Relaxed structures from a DFT study of these cases:
- the etch step (*Si)2(*SiF)GeF + F2(g) → (*Si)(*SiF)GeF2 + *SiF (F2 breaking the Ge-Si back bond; Ge in place of the reacting Si atom) on Si(100)-(2×1), with one F on each dimer atom
- the etch step F2(g) → F (on a further Si) + F (on its neighbour Si and the site's own Ge), with the surface's Si-Ge (the named bond) parted (the first reaction of F2 near the Ge-Si back bond of (*Si)2(*SiF)GeF; Ge in place of the reacting Si atom) on Si(100)-(2×1), with one F on each dimer atom

They can include metastable forms and reference structures, such as a clean host or a free molecule. Learned potentials proposed many of the starting structures, and made any amorphous part.

A slab (F10GeH16Si55), relaxed in r2SCAN+rVV10 with the first 32 atoms held:
82
Lattice="10.8715 0 0 0 10.8715 0 0 0 25" pbc="T T F"
H 0.806 0.806 6.004
H 6.24 0.804 6
H 1.912 1.912 6.004
H 7.35 1.914 6
H 3.523 3.523 6.004
H 8.957 3.522 6
H 4.63 4.63 6.004
H 10.068 4.632 6
H 0.804 6.24 6
H 6.241 6.241 6.004
H 1.914 7.35 6
H 7.348 7.348 6.004
H 3.522 8.957 6
H 8.959 8.959 6.004
H 4.632 10.068 6
H 10.066 10.066 6.004
Si 0 0 6.927
Si 5.436 0 6.927
Si 2.718 2.718 6.927
Si 8.154 2.718 6.927
Si 0 5.436 6.927
Si 5.436 5.436 6.927
Si 2.718 8.154 6.927
Si 8.154 8.154 6.927
Si 4.077 1.359 8.286
Si 9.513 1.359 8.286
Si 1.359 4.077 8.286
Si 6.795 4.077 8.286
Si 4.077 6.795 8.286
Si 9.513 6.795 8.286
Si 1.359 9.513 8.286
Si 6.795 9.513 8.286
Si 8.136 0.019 9.644
Si 5.452 2.703 9.644
Si 10.854 2.735 9.641
Si 8.171 5.417 9.64
Si 2.697 5.461 9.644
Si 0.021 8.136 9.644
Si 5.416 8.169 9.643
Si 2.739 10.846 9.64
Si 1.358 1.348 10.925
Si 4.076 4.087 10.935
Si 6.794 6.793 10.934
Si 9.516 9.513 10.935
Si 6.791 1.359 11.064
Si 9.514 4.079 11.059
Si 1.365 6.805 11.075
Si 4.073 9.503 11.068
Si 2.712 2.715 12.242
Si 5.431 5.447 12.273
Si 8.154 8.154 12.258
Si 0.007 10.865 12.269
Si 8.155 2.72 12.446
Si 10.864 5.448 12.448
Si 5.434 10.86 12.449
Si 2.716 8.162 12.487
Si 9.555 1.3 13.716
Si 4.019 1.404 13.703
Si 1.377 4.001 13.694
Si 6.756 4.136 13.721
Si 9.461 6.858 13.729
Si 6.85 9.457 13.725
Si 4.15 6.767 13.758
Si 1.308 9.58 13.768
Si 2.204 0.553 14.933
Si 0.469 2.228 14.92
Si 4.994 3.154 14.919
Ge 3.243 4.867 14.911
Si 7.664 5.938 14.937
Si 10.359 8.664 14.947
Si 8.647 10.375 14.928
Si 5.962 7.659 14.955
F 0.079 2.625 16.419
F 5.385 2.75 16.414
F 8.058 5.538 16.435
F 8.251 10.775 16.427
F 2.604 0.297 16.464
F 5.613 8.056 16.464
F 10.704 8.271 16.458
F 2.791 5.129 16.586
F 2.707 7.405 16.738
F 2.739 8.821 16.715

A slab (F10GeH16Si55), relaxed in r2SCAN+rVV10 with the first 32 atoms held:
82
Lattice="10.8715 0 0 0 10.8715 0 0 0 22.5" pbc="T T F"
H 0.806 0.806 6.004
H 6.24 0.804 6
H 1.912 1.912 6.004
H 7.35 1.914 6
H 3.523 3.523 6.004
H 8.957 3.522 6
H 4.63 4.63 6.004
H 10.068 4.632 6
H 0.804 6.24 6
H 6.241 6.241 6.004
H 1.914 7.35 6
H 7.348 7.348 6.004
H 3.522 8.957 6
H 8.959 8.959 6.004
H 4.632 10.068 6
H 10.066 10.066 6.004
Si 0 0 6.927
Si 5.436 0 6.927
Si 2.718 2.718 6.927
Si 8.154 2.718 6.927
Si 0 5.436 6.927
Si 5.436 5.436 6.927
Si 2.718 8.154 6.927
Si 8.154 8.154 6.927
Si 4.077 1.359 8.286
Si 9.513 1.359 8.286
Si 1.359 4.077 8.286
Si 6.795 4.077 8.286
Si 4.077 6.795 8.286
Si 9.513 6.795 8.286
Si 1.359 9.513 8.286
Si 6.795 9.513 8.286
Si 2.724 0.012 9.622
Si 8.129 0.021 9.642
Si 5.443 2.704 9.648
Si 2.699 5.447 9.645
Si 0.026 8.117 9.643
Si 5.426 8.164 9.631
Si 10.857 2.74 9.651
Si 8.182 5.411 9.659
Si 6.779 6.777 10.947
Si 9.508 9.495 10.908
Si 1.361 1.37 10.952
Si 4.046 4.058 10.956
Si 4.098 9.562 10.989
Si 6.792 1.375 11.065
Si 9.548 4.086 11.1
Si 1.372 6.779 11.08
Si 8.169 8.126 12.248
Si 10.849 10.862 12.229
Si 2.719 2.699 12.331
Si 5.383 5.43 12.285
Si 2.723 8.251 12.346
Si 5.439 10.861 12.436
Si 8.144 2.739 12.457
Si 0.057 5.417 12.543
Si 4.19 6.964 13.619
Si 9.515 1.26 13.684
Si 6.729 4.159 13.739
Si 9.464 6.838 13.743
Si 6.876 9.457 13.687
Si 1.293 9.566 13.679
Si 4.021 1.338 13.758
Si 1.379 3.898 13.86
F 3.11 6.268 14.625
Si 5.978 7.71 14.94
Si 10.381 8.653 14.912
Si 8.654 10.348 14.91
Si 2.183 0.437 14.967
Si 0.402 2.077 14.959
Si 5.151 2.983 15.016
Si 7.649 5.957 14.954
Ge 3.054 4.055 15.648
F 5.841 2.371 16.321
F 10.728 2.469 16.409
F 5.546 8.117 16.423
F 10.785 8.286 16.414
F 2.567 10.748 16.408
F 8.256 10.735 16.409
F 8.022 5.557 16.456
F 2.577 2.619 16.588
F 2.993 5.192 16.938
